Relaxed structures from a DFT study of these cases:
- an O vacancy with added NH near the interface of amorphous Al2O3 on amorphous InGaZnO4
- an O vacancy near the interface of amorphous Al2O3 on amorphous InGaZnO4

They can include metastable forms and reference structures, such as a clean host or a free molecule. Learned potentials proposed many of the starting structures, and made any amorphous part.

A periodic cell (Al52Ga20HIn20NO157Zn20), relaxed in r2SCAN:
271
Lattice="11 0 0 0 11 0 0 0 25.6374" pbc="T T T"
O 7.584 9.484 0.227
Ga 8.308 3.757 0.321
O 0.289 9.92 0.251
In 2.578 3.948 0.499
Zn 6.954 0.255 0.685
Zn 3.562 0.538 0.685
O 5.718 7.189 0.672
Ga 5.699 5.3 1.087
O 8.976 5.332 1.107
In 3.586 7.512 1.086
O 1.398 7.721 1.142
In 9.42 9.091 1.061
O 5.852 3.227 1.182
In 10.957 6.145 1.18
O 3.844 5.386 1.318
O 3.088 2.202 1.643
O 9.089 2.664 1.614
Zn 10.992 2.893 1.648
O 3.354 9.808 1.595
O 0.415 0.972 1.751
Zn 1.477 9.643 1.852
O 0.936 4.469 2.184
O 5.827 0.282 2.349
O 9.645 7.545 2.543
O 8.802 10.602 2.466
Ga 5.805 2.113 2.579
O 6.396 5.547 2.875
Zn 8.451 5.814 2.967
Ga 10.375 0.301 3.097
O 4.299 7.691 3.094
Ga 2.843 2.02 3.438
Zn 8.857 2.873 3.516
O 0.403 9.725 3.501
In 4.281 9.872 3.49
O 1.049 6.711 3.709
O 7.167 2.082 3.826
O 4.596 2.676 3.892
Zn 4.986 4.687 3.982
Ga 1.334 4.866 3.977
Ga 10.735 7.979 3.981
O 2.908 0.351 4.147
In 7.385 10.914 4.134
O 9.355 4.546 4.265
Zn 2.873 7.111 4.273
In 6.036 7.314 4.298
O 1.629 2.997 4.364
O 10.104 1.462 4.496
O 6.037 9.378 4.455
O 3.2 5.18 4.566
O 7.931 6.887 5.008
Zn 1.608 10.186 5.037
O 2.957 8.826 5.128
Ga 5.704 2.411 5.51
O 6.166 4.218 5.538
O 8.77 10.056 5.486
Zn 0.112 2.946 5.661
O 10.653 8.118 5.781
O 6.57 0.876 5.935
O 0.84 4.899 5.896
In 8.274 4.979 5.971
O 5.048 6.811 6.119
In 2.78 4.037 6.382
In 9.766 0.537 6.503
O 4.124 2.319 6.584
In 8.665 8.232 6.606
Zn 0.277 6.52 6.741
O 0.824 10.741 6.724
In 3.866 8.275 6.938
O 9.704 2.625 7.027
Zn 2.719 0.919 7.098
O 1.478 2.518 7.175
O 4.126 10.382 7.302
Zn 5.638 5.376 7.365
O 9.398 6.287 7.392
O 1.732 7.663 7.606
In 6.335 10.81 7.663
O 7.419 4.422 7.799
O 7.013 8.798 7.784
Ga 0.797 9.276 7.881
O 3.98 4.502 8.031
O 8.416 0.398 8.148
In 8.07 2.543 8.512
O 6.055 1.873 8.627
Ga 4.386 2.702 8.551
O 10.097 9.024 8.598
In 0.228 3.034 8.797
Zn 8.529 5.502 9.031
O 4.172 8.307 9.047
O 3.305 1.155 9.106
O 5.909 6.099 9.248
Ga 3.849 10.203 9.208
O 1.929 9.746 9.336
O 10.933 1.087 9.497
Zn 2.222 7.577 9.575
In 6.287 8.133 9.642
O 9.429 3.799 9.651
O 5.67 10.382 9.8
O 1.672 3.874 10.014
In 9.34 10.925 10.008
Zn 1.626 0.504 10.101
Ga 9.971 7.886 10.116
O 8.296 7.067 10.203
Ga 4.666 5.275 10.306
O 4.519 3.41 10.373
O 0.458 6.887 10.364
Zn 6.094 1.256 10.528
O 8.043 1.508 10.567
O 3.173 6.383 10.751
Ga 2.874 2.991 11.194
O 9.756 9.35 11.286
In 1.159 5.284 11.597
O 2.175 1.377 11.686
In 9.158 2.843 11.729
O 3.362 9.34 11.793
Zn 7.503 6.295 11.939
Ga 4.206 7.495 11.936
O 5.885 8.456 11.903
O 5.417 5.91 11.988
O 5.174 1.232 12.185
O 10.952 3.609 12.284
Zn 4.967 10.327 12.328
O 8.165 4.591 12.383
O 2.811 4.212 12.546
O 10.115 1.005 12.707
Ga 0.932 1.248 13.016
Ga 9.795 8.93 13.091
O 8.287 7.76 13.192
Ga 2.291 9.105 13.309
Zn 4.325 4.918 13.415
O 0.549 8.261 13.398
O 3.278 7.347 13.495
Ga 5.901 2.081 13.606
O 7.765 2.22 13.613
O 0.535 5.59 13.625
Ga 6.661 8.418 13.722
O 1.539 10.739 13.896
O 5.874 3.88 14.003
Al 7.759 4.079 14.018
O 6.148 10.15 13.993
Al 0.05 3.963 14.082
O 0.933 2.446 14.364
Al 0.646 6.964 14.624
O 9.507 9.913 14.596
In 9.351 1.065 14.715
O 9.412 3.719 14.862
O 7.503 5.585 15.026
O 3.135 9.233 15.092
O 5.756 7.595 15.21
O 5.21 1.459 15.26
O 4.134 5.696 15.344
Al 3.657 7.506 15.318
O 10.217 7.226 15.605
Al 1.968 10.443 15.635
Al 6.065 10.918 15.574
O 1.98 6.776 15.715
O 3.06 3.409 15.823
Al 5.848 5.668 15.786
H 7.406 1.574 15.889
O 0.663 4.271 16.047
N 7.717 0.613 16.069
Al 1.406 2.514 16.101
Al 2.447 5.055 16.08
Al 8.65 6.502 16.064
Al 9.873 8.959 16.053
O 2.266 0.997 16.314
Al 4.585 2.757 16.38
O 8.211 8.268 16.379
O 0.498 9.662 16.373
O 10.579 1.884 16.557
Al 9.827 3.57 16.7
O 5.776 4.077 16.74
O 5.54 9.75 16.777
Al 6.525 8.215 16.922
O 8.952 5.157 17.202
O 3.974 7.663 17.293
O 8.106 2.849 17.379
O 6.673 6.376 17.352
Al 7.28 4.363 17.641
O 2.761 10.166 17.708
Al 7.914 1.165 17.841
O 4.341 1.918 17.903
O 2.521 5.221 17.852
Al 4.216 9.306 17.86
Al 2.662 1.058 18.146
O 1.586 2.598 18.073
Al 1.015 9.594 18.087
Al 2.751 6.879 18.344
O 10.363 3.537 18.523
Al 10.909 1.792 18.609
O 1.399 7.959 18.574
O 10.215 9.103 18.57
O 6.507 0.511 18.686
Al 1.173 4.31 18.668
O 6.735 8.496 18.709
O 0.9 0.216 18.835
O 9.347 0.801 18.783
O 0.144 5.766 18.916
Al 9.481 5.064 19.221
Al 7.217 6.792 19.162
O 8.959 6.853 19.334
Al 10.717 7.454 19.288
O 7.47 4.782 19.351
Al 5.14 1.517 19.473
O 4.563 9.352 19.649
Al 9.497 10.291 19.676
Al 6.393 9.963 19.812
O 3.369 0.909 19.886
O 3.471 6.743 19.957
O 0.463 1.927 20.445
O 1.896 4.252 20.365
O 5.957 6.406 20.367
O 6.007 2.812 20.457
O 8.009 10.15 20.526
Al 0.98 0.216 20.726
Al 6.166 4.638 20.8
Al 4.849 7.773 20.757
O 5.58 0.361 20.903
O 2.084 9.781 20.867
O 9.778 4.726 20.954
O 0.119 7.497 21.02
Al 3.773 10.497 20.956
Al 2.962 5.485 21.078
O 10.46 10.375 21.103
Al 1.306 3.003 21.488
O 6.205 8.787 21.48
O 4.394 4.582 21.648
Al 6.608 1.668 21.828
Al 0.067 5.796 21.823
Al 1.676 8.189 21.788
O 3.619 8.242 22.024
O 1.834 6.289 22.172
Al 7.602 9.616 22.158
O 8.277 2.346 22.26
O 7.201 4.862 22.314
Al 8.886 4.2 22.401
O 1.005 0.492 22.547
O 2.705 2.464 22.51
O 0.441 3.98 22.647
O 3.876 10.94 22.773
Al 4.155 3.377 22.926
Al 10.621 10.253 22.889
O 7.002 0.107 23.025
O 9.073 9.083 23.011
O 5.623 2.408 23.136
O 9.8 5.947 23.106
Al 2.479 0.864 23.32
O 0.782 8.873 23.291
O 5.037 6.441 23.624
Al 4.155 7.91 23.649
Al 6.591 5.762 23.723
Al 9.29 7.467 23.779
Al 5.36 10.832 23.752
Al 8.711 1.726 23.882
O 10.008 0.538 24.203
O 9.321 3.547 24.217
O 7.591 7.169 24.206
Al 0.107 3.945 24.342
O 5.37 9.126 24.263
O 4.069 3.482 24.694
O 2.839 8.049 24.778
O 2.157 0.54 24.979
Al 5.722 2.65 25.031
Al 1.056 8.401 25.026
O 6.705 4.61 25.109
O 5.206 0.816 25.237
O 7.511 1.957 25.191
O 1.002 5.159 25.224
O 10.278 7.669 25.243
Al 6.568 8.224 25.215
O 0.596 2.585 25.354
Al 0.452 0.751 25.516

A periodic cell (Al52Ga20HIn20NO157Zn20, charge +1, net moment 1 μB), relaxed in r2SCAN:
271
Lattice="11 0 0 0 11 0 0 0 25.6374" pbc="T T T"
O 7.571 9.478 0.22
O 0.267 9.909 0.24
Ga 8.288 3.751 0.317
In 2.565 3.945 0.503
O 5.687 7.183 0.643
Zn 6.941 0.249 0.685
Zn 3.539 0.535 0.677
Ga 5.685 5.3 1.073
O 8.958 5.331 1.087
In 3.565 7.511 1.089
O 1.38 7.715 1.135
In 9.404 9.082 1.058
O 5.848 3.227 1.171
In 10.942 6.136 1.166
O 3.832 5.382 1.32
O 3.078 2.194 1.646
O 9.076 2.663 1.611
Zn 10.983 2.887 1.645
O 3.331 9.816 1.607
O 0.397 0.962 1.742
Zn 1.454 9.638 1.844
O 0.924 4.472 2.179
O 5.82 0.284 2.354
O 9.64 7.538 2.537
O 8.786 10.596 2.466
Ga 5.79 2.115 2.569
O 6.39 5.563 2.857
Zn 8.441 5.812 2.947
Ga 10.36 0.298 3.093
O 4.29 7.703 3.093
Ga 2.844 2.022 3.445
Zn 8.851 2.879 3.513
O 0.394 9.726 3.503
In 4.26 9.883 3.502
O 1.048 6.716 3.717
O 7.151 2.096 3.824
O 4.595 2.689 3.888
Zn 4.985 4.698 3.964
Ga 1.33 4.874 3.975
Ga 10.727 7.977 3.978
In 7.372 10.92 4.132
O 2.905 0.369 4.201
O 9.36 4.558 4.25
O 1.624 3.011 4.35
Zn 2.868 7.121 4.279
In 6.03 7.327 4.287
O 10.096 1.464 4.491
O 6.016 9.394 4.474
O 3.204 5.191 4.564
O 7.927 6.904 4.994
O 2.946 8.833 5.14
Zn 1.582 10.182 5.051
Ga 5.752 2.436 5.486
O 6.186 4.251 5.519
O 8.756 10.061 5.485
Zn 0.139 2.938 5.652
O 10.651 8.131 5.78
O 0.855 4.91 5.916
O 6.632 0.914 5.957
In 8.289 5.001 5.955
O 5.059 6.831 6.121
In 2.811 4.068 6.384
In 9.761 0.542 6.493
O 4.177 2.358 6.575
In 8.654 8.238 6.582
Zn 0.289 6.543 6.743
O 0.806 10.747 6.742
In 3.876 8.294 6.938
Zn 2.791 0.937 7.044
O 9.749 2.632 7.031
O 1.53 2.52 7.156
Zn 5.665 5.394 7.345
O 4.175 10.4 7.294
O 9.394 6.321 7.388
O 1.732 7.688 7.634
In 6.379 10.833 7.676
O 7.441 4.431 7.786
O 7.051 8.824 7.816
Ga 0.803 9.302 7.919
O 4.017 4.527 8.044
O 8.46 0.419 8.178
In 8.109 2.564 8.502
Ga 4.43 2.722 8.535
O 6.094 1.888 8.638
In 0.274 3.083 8.75
O 10.134 9.078 8.712
Zn 8.512 5.558 9.017
O 4.198 8.327 9.045
O 3.347 1.188 9.075
O 5.975 6.12 9.246
Ga 3.88 10.23 9.194
O 1.97 9.799 9.336
O 10.943 1.199 9.599
O 9.476 3.864 9.616
Zn 2.263 7.619 9.595
In 6.314 8.155 9.662
O 5.682 10.403 9.839
Zn 1.667 0.58 10.04
O 1.694 3.928 10.005
In 9.387 10.956 10.052
Ga 9.996 7.93 10.219
Ga 4.72 5.29 10.282
O 8.337 7.064 10.281
O 4.563 3.428 10.375
O 0.515 6.971 10.449
Zn 6.131 1.312 10.539
O 8.081 1.566 10.583
O 3.221 6.381 10.742
Ga 2.901 3.045 11.165
O 9.716 9.389 11.387
In 9.294 2.914 11.606
In 1.225 5.345 11.617
O 2.272 1.402 11.654
O 3.369 9.313 11.782
O 5.895 8.454 11.921
O 5.457 5.904 12.002
Zn 7.554 6.248 11.99
Ga 4.223 7.479 11.953
O 5.246 1.214 12.209
Zn 4.983 10.32 12.246
O 0.047 3.642 12.291
O 8.166 4.492 12.414
O 10.175 1.035 12.613
O 2.823 4.212 12.57
Ga 1.001 1.27 12.932
Ga 9.767 9.007 13.206
O 8.298 7.787 13.29
Ga 2.29 9.096 13.289
Zn 4.388 4.859 13.389
O 3.246 7.343 13.488
O 0.513 8.319 13.484
O 0.529 5.639 13.645
Ga 5.941 1.992 13.674
Ga 6.637 8.421 13.732
O 1.567 10.76 13.85
O 7.787 2.089 13.906
O 5.904 3.801 13.982
O 6.101 10.151 14.016
Al 0.093 3.998 14.083
Al 7.767 4.003 14.063
O 0.84 2.376 14.374
In 9.595 1.232 14.654
Al 0.62 6.997 14.675
O 9.453 3.726 14.841
O 9.516 10.026 14.754
O 7.484 5.552 15.019
O 3.158 9.242 15.08
O 5.729 7.585 15.212
O 5.164 1.45 15.314
O 4.126 5.676 15.314
Al 3.644 7.497 15.307
Al 1.973 10.445 15.582
Al 5.86 10.874 15.588
O 1.978 6.772 15.732
O 10.212 7.233 15.7
O 3.042 3.39 15.804
Al 5.832 5.673 15.787
H 8.182 10.509 15.752
O 0.666 4.245 16.022
Al 1.414 2.499 16.098
Al 2.453 5.048 16.064
Al 8.614 6.503 16.062
N 7.605 0.201 16.246
Al 9.905 8.952 16.248
O 2.258 0.975 16.314
Al 4.563 2.766 16.406
O 8.176 8.282 16.361
O 0.569 9.634 16.353
O 10.531 1.853 16.531
Al 9.814 3.564 16.678
O 5.736 4.088 16.747
O 5.464 9.703 16.804
Al 6.498 8.203 16.921
O 8.049 2.781 17.23
O 8.921 5.12 17.174
O 6.675 6.374 17.332
O 3.944 7.623 17.302
Al 7.267 4.315 17.606
Al 7.866 1.164 17.84
O 2.507 5.184 17.841
O 2.776 10.171 17.754
O 4.301 1.933 17.929
Al 4.182 9.247 17.91
O 1.541 2.57 18.056
Al 1.06 9.587 18.064
Al 2.648 1.041 18.155
Al 2.719 6.841 18.345
O 10.151 9.087 18.404
O 10.311 3.501 18.496
Al 10.877 1.772 18.634
O 1.368 7.942 18.56
O 6.464 0.502 18.67
Al 1.155 4.286 18.659
O 6.712 8.479 18.702
O 0.855 0.189 18.82
O 9.308 0.794 18.762
O 0.114 5.733 18.864
Al 7.193 6.771 19.141
Al 9.448 5.039 19.205
Al 10.696 7.419 19.241
O 7.463 4.735 19.315
O 8.938 6.837 19.293
Al 5.101 1.504 19.491
Al 9.475 10.26 19.623
O 4.546 9.315 19.673
Al 6.368 9.934 19.819
O 3.333 0.889 19.901
O 3.441 6.719 19.958
O 5.938 6.37 20.338
O 0.435 1.904 20.435
O 1.862 4.229 20.353
O 5.994 2.788 20.451
O 7.997 10.128 20.498
Al 0.965 0.186 20.708
Al 6.144 4.609 20.794
Al 4.835 7.736 20.774
O 2.062 9.749 20.838
O 5.562 0.336 20.89
O 9.758 4.714 20.931
O 0.1 7.474 20.971
O 10.45 10.32 21.048
Al 3.747 10.461 20.965
Al 2.935 5.457 21.076
Al 1.274 2.982 21.486
O 6.205 8.753 21.466
O 4.367 4.551 21.634
Al 6.597 1.647 21.832
Al 0.038 5.785 21.808
Al 1.654 8.166 21.771
O 3.598 8.237 22.019
Al 7.59 9.601 22.144
O 1.803 6.273 22.158
O 8.264 2.333 22.253
O 7.184 4.848 22.297
Al 8.872 4.192 22.393
O 0.984 0.462 22.517
O 2.672 2.45 22.508
O 0.403 3.963 22.635
O 3.854 10.928 22.766
Al 4.13 3.356 22.925
Al 10.599 10.229 22.861
O 6.979 0.089 23.004
O 9.061 9.071 22.99
O 5.6 2.387 23.128
O 9.77 5.941 23.081
Al 2.45 0.845 23.309
O 0.76 8.85 23.27
O 5.019 6.433 23.57
Al 4.137 7.902 23.646
Al 6.573 5.755 23.706
Al 9.27 7.457 23.772
Al 5.341 10.826 23.75
Al 8.707 1.726 23.879
O 9.995 0.525 24.179
O 9.304 3.543 24.21
O 7.569 7.165 24.191
O 5.353 9.119 24.25
Al 0.092 3.929 24.338
O 4.051 3.471 24.69
O 2.821 8.043 24.774
O 2.133 0.523 24.967
Al 5.708 2.642 25.025
Al 1.037 8.391 25.015
O 6.684 4.604 25.091
O 5.189 0.808 25.235
O 7.497 1.947 25.181
O 0.99 5.147 25.211
O 10.262 7.658 25.23
Al 6.553 8.223 25.204
O 0.575 2.57 25.347
Al 0.43 0.739 25.509

A periodic cell (Al52Ga20HIn20NO157Zn20, charge +2), relaxed in r2SCAN:
271
Lattice="11 0 0 0 11 0 0 0 25.6374" pbc="T T T"
O 7.591 9.478 0.233
O 0.299 9.915 0.248
Ga 8.309 3.755 0.295
In 2.594 3.948 0.497
Zn 6.97 0.248 0.705
Zn 3.579 0.532 0.693
O 5.723 7.178 0.679
Ga 5.706 5.29 1.093
O 8.985 5.321 1.105
In 3.591 7.504 1.095
In 9.428 9.091 1.061
O 5.873 3.231 1.185
In 10.969 6.145 1.185
O 1.406 7.718 1.156
O 3.853 5.377 1.344
O 3.103 2.201 1.646
O 9.108 2.71 1.626
Zn 0.019 2.892 1.643
O 3.358 9.803 1.604
O 0.415 0.972 1.746
Zn 1.48 9.64 1.854
O 0.939 4.474 2.194
O 5.832 0.288 2.368
O 8.787 10.625 2.451
Ga 5.799 2.122 2.584
O 9.637 7.545 2.551
O 6.398 5.547 2.891
Zn 8.448 5.822 2.959
Ga 10.366 0.305 3.086
O 4.296 7.684 3.111
Ga 2.845 2.023 3.438
Zn 8.848 2.875 3.524
O 0.389 9.728 3.5
In 4.28 9.872 3.496
O 1.028 6.712 3.738
O 7.154 2.098 3.848
O 4.593 2.693 3.899
Zn 4.965 4.7 3.976
Ga 1.328 4.867 3.986
Ga 10.718 7.989 3.996
In 7.365 10.913 4.13
O 2.92 0.361 4.16
O 9.339 4.556 4.258
Zn 2.85 7.124 4.268
In 6.032 7.314 4.311
O 1.638 2.999 4.372
O 10.097 1.472 4.486
O 6.022 9.377 4.481
O 3.191 5.196 4.59
O 7.928 6.9 5.027
Zn 1.602 10.21 5.019
O 2.943 8.835 5.132
Ga 5.701 2.407 5.505
O 8.76 10.044 5.463
O 6.141 4.229 5.564
Zn 0.115 2.928 5.655
O 10.65 8.126 5.807
O 6.56 0.872 5.948
O 0.824 4.876 5.907
In 8.267 4.99 5.962
O 5.066 6.811 6.153
In 2.773 4.03 6.386
In 9.739 0.539 6.469
O 4.12 2.313 6.593
In 8.648 8.244 6.617
Zn 0.261 6.499 6.73
O 0.797 10.747 6.706
In 3.851 8.269 6.932
O 9.7 2.62 7.028
Zn 2.711 0.896 7.1
O 1.477 2.502 7.179
O 4.117 10.367 7.348
Zn 5.625 5.35 7.366
O 9.382 6.28 7.4
O 1.726 7.633 7.587
In 6.29 10.808 7.679
O 7.406 4.415 7.794
O 7.008 8.81 7.827
Ga 0.758 9.235 7.799
O 8.389 0.4 8.121
O 3.967 4.489 8.064
In 8.061 2.529 8.504
Ga 4.363 2.671 8.544
O 10.056 9.006 8.545
O 6.042 1.859 8.643
In 0.214 3.038 8.771
Zn 8.517 5.48 9.021
O 4.146 8.267 9.044
O 3.272 1.144 9.116
O 5.879 6.052 9.28
O 1.864 9.738 9.277
Ga 3.797 10.161 9.261
O 10.869 1.144 9.594
O 9.414 3.795 9.643
Zn 2.209 7.589 9.557
In 6.265 8.093 9.642
O 5.618 10.368 9.877
In 9.296 10.894 9.95
O 1.646 3.874 10.018
Zn 1.575 0.495 10.056
Ga 9.934 7.858 10.051
O 8.277 7.003 10.224
Ga 4.607 5.224 10.295
O 0.448 6.904 10.331
O 4.501 3.361 10.383
Zn 6.079 1.34 10.552
O 8.041 1.495 10.585
O 3.133 6.37 10.78
Ga 2.836 2.957 11.163
O 9.685 9.316 11.22
In 1.171 5.334 11.581
O 3.329 9.35 11.575
O 2.157 1.343 11.668
In 9.223 2.821 11.685
O 5.854 8.375 11.889
O 5.351 5.828 12.035
Zn 7.486 6.172 11.961
Ga 4.192 7.434 11.963
Zn 5.044 10.258 12.072
O 5.226 1.163 12.226
O 10.917 3.755 12.284
O 8.04 4.412 12.401
O 2.82 4.192 12.521
O 10.152 1.108 12.771
Ga 0.968 1.256 13.04
Ga 9.732 8.833 13.002
Ga 2.183 9.166 13.018
O 8.225 7.673 13.163
O 0.527 8.264 13.267
Zn 4.387 4.695 13.422
O 3.26 7.657 13.524
Ga 5.961 1.821 13.744
O 0.677 5.647 13.658
Ga 6.641 8.396 13.737
O 7.781 2.068 13.925
O 1.605 10.7 13.878
O 5.856 3.657 14.037
O 6.02 10.106 13.986
Al 0.092 4.037 14.085
Al 7.721 3.966 14.091
O 1.034 2.527 14.314
O 9.474 9.906 14.405
Al 0.635 7.068 14.627
In 9.406 1.034 14.8
O 9.445 3.818 14.82
O 7.41 5.547 15.001
O 5.682 7.635 15.217
O 3.449 9.526 15.232
O 5.075 1.281 15.314
O 4.112 5.728 15.254
Al 3.694 7.587 15.326
Al 4.967 10.5 15.345
O 10.179 7.336 15.54
Al 1.945 10.454 15.647
O 2.004 6.913 15.7
O 3.079 3.446 15.828
Al 5.798 5.69 15.846
Al 8.662 6.495 15.942
O 0.682 4.316 16.02
Al 2.452 5.119 16.029
H 7.683 10.542 16.026
Al 1.44 2.554 16.084
Al 9.651 9.214 16.069
O 2.269 1.013 16.301
O 8.109 8.196 16.262
O 0.462 9.704 16.331
Al 4.58 2.716 16.373
O 10.612 1.928 16.47
N 8.524 10.871 16.501
Al 9.83 3.592 16.643
O 5.75 4.057 16.733
O 5.519 9.775 16.849
Al 6.491 8.229 16.939
O 8.906 5.151 17.137
O 8.091 2.744 17.178
O 3.951 7.684 17.293
O 6.568 6.391 17.373
Al 7.291 4.27 17.59
O 2.732 10.175 17.733
Al 8.018 1.102 17.821
O 2.499 5.263 17.808
O 4.318 1.915 17.911
Al 4.184 9.304 17.928
O 1.572 2.617 18.067
Al 0.959 9.617 18.065
Al 2.647 1.062 18.168
Al 2.725 6.906 18.339
O 10.338 3.556 18.475
Al 1.186 4.338 18.646
O 1.363 7.978 18.552
O 10.195 9.145 18.597
O 6.555 0.533 18.652
Al 10.929 1.841 18.702
O 6.758 8.503 18.712
O 0.892 0.241 18.843
O 9.371 0.937 18.935
O 0.132 5.772 18.928
Al 7.196 6.776 19.115
Al 9.455 5.057 19.218
O 7.489 4.728 19.297
O 8.946 6.84 19.313
Al 10.687 7.478 19.261
Al 5.16 1.521 19.453
O 4.58 9.351 19.676
Al 9.512 10.354 19.704
Al 6.426 9.969 19.797
O 3.371 0.913 19.898
O 3.476 6.762 19.938
O 1.912 4.27 20.341
O 5.969 6.387 20.348
O 0.507 1.947 20.477
O 6.008 2.812 20.453
O 8.024 10.165 20.537
Al 1.013 0.218 20.746
Al 6.173 4.627 20.786
Al 4.876 7.769 20.768
O 5.606 0.361 20.872
O 9.777 4.713 20.948
O 2.111 9.78 20.873
O 0.126 7.488 21.001
Al 3.798 10.509 20.963
Al 2.982 5.499 21.055
O 10.491 10.374 21.12
Al 1.356 3.03 21.499
O 6.228 8.775 21.487
O 4.399 4.593 21.645
Al 6.619 1.665 21.824
Al 0.063 5.777 21.827
Al 1.702 8.207 21.794
O 3.634 8.218 22.034
O 1.827 6.306 22.132
Al 7.617 9.614 22.163
O 8.286 2.341 22.256
O 7.204 4.858 22.302
Al 8.876 4.181 22.396
O 2.731 2.472 22.52
O 1.036 0.484 22.562
O 0.477 4.011 22.643
O 3.909 10.946 22.773
Al 4.179 3.389 22.933
Al 10.639 10.253 22.904
O 7.011 0.108 23.025
O 9.089 9.083 23.016
O 5.643 2.413 23.137
O 9.797 5.953 23.092
Al 2.509 0.868 23.33
O 0.793 8.86 23.29
O 5.043 6.427 23.635
Al 6.604 5.758 23.718
Al 4.168 7.902 23.662
Al 9.294 7.468 23.785
Al 5.381 10.825 23.769
Al 8.72 1.712 23.877
O 10.023 0.536 24.204
O 9.338 3.546 24.203
O 7.598 7.163 24.213
Al 0.123 3.944 24.339
O 5.377 9.119 24.276
O 4.09 3.486 24.7
O 2.844 8.032 24.785
O 2.179 0.537 24.987
Al 5.738 2.647 25.032
Al 1.065 8.391 25.031
O 6.718 4.605 25.103
O 5.228 0.815 25.249
O 7.535 1.959 25.2
O 1.014 5.159 25.228
O 10.287 7.66 25.249
Al 6.576 8.216 25.224
O 0.611 2.583 25.349
Al 0.469 0.748 25.511
